Relaxed crystal structures

Zr7TaC8 (Fm-3m), relaxed in r2SCAN:
{"group": "Fm-3m", "cell": {"a": 9.351}, "sites": [["Zr", "4a", 0, 0, 0], ["Zr", "24d", 0, 0.25, 0.25], ["Ta", "4b", 0.5, 0.5, 0.5], ["C", "8c", 0.25, 0.25, 0.25], ["C", "24e", 0.2555, 0, 0]]}

Ti7NbC8 (Fm-3m), relaxed in r2SCAN:
{"group": "Fm-3m", "cell": {"a": 8.698}, "sites": [["Ti", "4a", 0, 0, 0], ["Ti", "24d", 0, 0.25, 0.25], ["Nb", "4b", 0.5, 0.5, 0.5], ["C", "8c", 0.25, 0.25, 0.25], ["C", "24e", 0.2482, 0, 0]]}

Zr7NbC8 (Fm-3m), relaxed in r2SCAN:
{"group": "Fm-3m", "cell": {"a": 9.358}, "sites": [["Zr", "4a", 0, 0, 0], ["Zr", "24d", 0, 0.25, 0.25], ["Nb", "4b", 0.5, 0.5, 0.5], ["C", "8c", 0.25, 0.25, 0.25], ["C", "24e", 0.2545, 0, 0]]}
